Tetragonal BeAu2SiTe4 from first principles

This crystal was modelled from BeCu2SiTe4 (I-42m; itself a constructed crystal) by replacing Cu by Au.

How was it computed?
We optimised the atoms and lattice with plane-wave r2SCAN in VASP, keeping the symmetry. For comparison we relaxed it with PBEsol (GPAW), the machine-learned potential MACE-MPA-0 and mBEEF (VASP).

Computing times, on virtual CPUs of a shared AMD EPYC server
Method | k-points | One run
r2SCAN (VASP) | 9×9×9 | not given
r2SCAN (GPAW) | 9×9×9 | 5.2 min on 8 CPUs
PBEsol (GPAW) | 9×9×9 | 2.8 min on 4 CPUs
mBEEF (VASP) | 9×9×9 | not given
HSE06 (VASP) | 8×8×8 | not given
MACE-MPA-0 | n/a | under 1 s on 1 CPU
One run is the wall time to compute the 8-atom cell from scratch, at fixed geometry with those k-points, plus any analysis of its bands, orbitals and charges, which differs between methods. HSE06 (VASP) takes its exact exchange from every second k-point along each axis.

mBEEF is a meta-GGA that was fitted to molecules, solids and adsorption together. The density of states is a broadened average over interpolated bands, and can be 20% or more from the value at the Fermi level itself.

Where are the atoms?
data_BeAu2SiTe4
_symmetry_space_group_name_H-M 'I-42m'
_symmetry_Int_Tables_number 121
_cell_length_a 5.929
_cell_length_b 5.929
_cell_length_c 12.627
_cell_angle_alpha 90
_cell_angle_beta 90
_cell_angle_gamma 90
loop_
_atom_site_label
_atom_site_fract_x
_atom_site_fract_y
_atom_site_fract_z
Be1 0 0 0
Si1 0 0 0.5
Au1 0 0.5 0.25
Te1 0.2549 0.2549 0.3854

What does the calculation predict?
Property | r2SCAN | PBEsol | MACE-MPA-0 | mBEEF
Formation energy (eV/atom) | −0.077 | −0.027 | −0.077 | −0.156
Volume per atom (Å³) | 27.74 | 27.19 | 28.40 | 27.01
Bulk modulus (GPa) | n/a | n/a | 49 | n/a
Density of states at E_F (states/eV per atom) | 0.04 | 0.12 | n/a | 0.03

It has no band gap in r2SCAN, and the states at the Fermi level are mainly Te p and Au d.

What is known of its stability?
At 0 K, MACE-MPA-0 finds no imaginary vibration in a supercell of 64 atoms.